Relaxed surfaces of Fe2AlSi (Fm-3m)

Miller indices refer to the conventional cell with roughly a = 5.6 Å. A slab's termination, or an adsorbate's site, needn't be the most stable one. Unless it was free, the lattice is the bulk crystal's, which may come from another functional.

A (110) slab (6 Al, 12 Fe and 6 Si atoms, net moment 9.4 μB), relaxed in r2SCAN:
24
Lattice="3.9241 0 0 0 5.5495 0 0 0 23.9503" pbc="T T F"
Al 0 0 6.707
Fe 1.962 1.391 7.066
Si 0 2.775 7.077
Fe 1.962 4.159 7.066
Fe 0 1.356 8.948
Fe 0 4.194 8.948
Si 1.962 0 9.124
Al 1.962 2.775 9.102
Al 0 0 10.98
Fe 1.962 1.389 11.003
Si 0 2.775 10.981
Fe 1.962 4.16 11.003
Fe 0 1.386 12.947
Fe 0 4.164 12.947
Si 1.962 0 12.97
Al 1.962 2.775 12.97
Al 0 0 14.848
Si 0 2.775 14.827
Fe 1.962 1.419 15.003
Fe 1.962 4.131 15.003
Si 1.962 0 16.873
Fe 0 1.384 16.885
Fe 0 4.166 16.885
Al 1.962 2.775 17.243

A (111) slab (8 Al, 16 Fe and 8 Si atoms, net moment 11.3 μB), relaxed in r2SCAN with the first 10 atoms held:
32
Lattice="3.9241 0 0 0 6.7968 0 0 0 26.9561" pbc="T T F"
Fe 1.962 1.133 11.876
Fe 0 4.531 11.876
Si 0 0 12.677
Si 1.962 3.398 12.677
Fe 0 2.266 13.478
Fe 1.962 5.664 13.478
Al 1.962 1.133 14.279
Al 0 4.531 14.279
Fe 0 0 15.08
Fe 1.962 3.398 15.08
Fe 0 4.489 7.286
Al 1.962 2.929 7.442
Al 0 0.192 7.645
Fe 1.962 5.472 8.477
Fe 0 2.379 8.62
Si 1.962 1.145 9.523
Si 0 4.515 9.638
Fe 0 0.011 10.135
Fe 1.962 3.385 10.184
Al 0 2.256 11.107
Al 1.962 5.673 11.082
Si 0 2.266 15.852
Si 1.962 5.667 15.872
Fe 1.962 1.116 16.739
Fe 0 4.55 16.691
Al 1.962 3.404 17.356
Al 0 0 17.586
Fe 1.962 5.582 18.381
Fe 0 2.347 18.49
Si 1.962 0.969 19.08
Si 0 4.658 19.06
Fe 1.962 3.32 19.738

A (331) slab (18 Al, 36 Fe and 18 Si atoms, net moment 30.5 μB), relaxed in r2SCAN with the first 26 atoms held:
72
Lattice="7.8482 0 0 1.9621 8.5524 0 0 0 25.5984" pbc="T T F"
Fe 1.962 4.951 10.889
Fe 5.886 4.951 10.889
Si 3.924 3.601 11.208
Si 7.848 3.601 11.208
Fe 1.962 2.251 11.526
Fe 5.886 2.251 11.526
Al 3.924 0.9 11.844
Al 7.848 0.9 11.844
Fe 3.924 8.102 12.163
Fe 7.848 8.102 12.163
Si 1.962 6.752 12.481
Si 5.886 6.752 12.481
Fe 3.924 5.402 12.799
Fe 7.848 5.402 12.799
Al 1.962 4.051 13.117
Al 5.886 4.051 13.117
Fe 3.924 2.701 13.436
Fe 7.848 2.701 13.436
Si 1.962 1.35 13.754
Si 5.886 1.35 13.754
Fe 0 0 14.072
Fe 3.924 0 14.072
Al 3.924 7.202 14.391
Al 7.848 7.202 14.391
Fe 1.962 5.852 14.709
Fe 5.886 5.852 14.709
Fe 5.882 3.947 7.192
Al 7.797 0.039 7.383
Si 3.813 2.689 7.419
Si 7.945 2.66 7.416
Fe 1.986 1.256 7.744
Fe 5.854 1.447 7.666
Al 5.94 8.45 7.812
Fe 3.787 7.23 8.305
Fe 8.019 7.202 8.326
Si 1.938 5.634 8.585
Si 5.918 5.907 8.717
Fe 7.774 4.521 8.847
Fe 3.997 4.586 8.832
Al 1.953 3.191 9.258
Al 5.892 3.131 9.429
Fe 7.867 1.728 9.562
Fe 3.902 1.798 9.573
Si 2.008 0.487 10.035
Si 5.831 0.502 9.983
Fe 1.951 7.672 10.013
Fe 5.888 7.673 10.203
Al 3.938 6.29 10.608
Al 7.831 6.282 10.602
Si 7.806 4.535 14.944
Si 3.97 4.536 14.951
Fe 5.883 3.161 15.341
Al 3.937 1.773 15.643
Al 7.845 1.791 15.594
Fe 1.98 3.278 15.551
Fe 1.96 0.432 16.049
Fe 5.898 0.413 16.062
Si 5.901 7.67 16.128
Si 1.963 7.702 16.239
Fe 7.747 6.24 16.722
Fe 4.036 6.309 16.727
Al 5.866 4.794 17.092
Fe 8.047 3.619 17.248
Fe 3.717 3.608 17.262
Si 5.813 2.294 17.495
Al 1.984 5.382 17.488
Si 2.033 2.042 17.762
Fe 7.744 1.135 17.908
Fe 4.031 0.729 17.971
Fe 5.863 6.91 18.373
Al 3.574 8.057 18.438
Al 8.227 7.888 18.456

A (211) slab (10 Al, 20 Fe and 10 Si atoms, net moment 15.7 μB), relaxed in r2SCAN:
40
Lattice="3.9241 0 0 0 9.6121 0 0 0 24.3352" pbc="T T F"
Al 0 0.251 6.788
Si 0 5.033 7.007
Fe 0 2.692 7.089
Fe 0 7.47 7.12
Fe 1.962 3.878 8.044
Fe 1.962 8.732 8.029
Al 1.962 6.324 8.095
Si 1.962 1.556 8.224
Fe 0 0.781 9.217
Fe 0 5.603 9.29
Al 0 3.204 9.441
Si 0 8 9.47
Fe 1.962 7.175 10.43
Al 1.962 9.587 10.439
Fe 1.962 2.366 10.457
Si 1.962 4.79 10.484
Si 0 1.601 11.617
Fe 0 4.008 11.607
Al 0 6.409 11.61
Fe 0 8.828 11.606
Fe 1.962 0.784 12.729
Al 1.962 3.203 12.725
Fe 1.962 5.604 12.728
Si 1.962 8.011 12.718
Al 0 0.025 13.897
Fe 0 2.437 13.905
Si 0 4.822 13.851
Fe 0 7.246 13.878
Si 1.962 1.612 14.865
Al 1.962 6.408 14.894
Fe 1.962 4.009 15.045
Fe 1.962 8.831 15.118
Si 0 8.057 16.111
Al 0 3.288 16.24
Fe 0 0.881 16.306
Fe 0 5.734 16.291
Fe 1.962 2.142 17.215
Fe 1.962 6.92 17.246
Si 1.962 4.58 17.329
Al 1.962 9.361 17.547
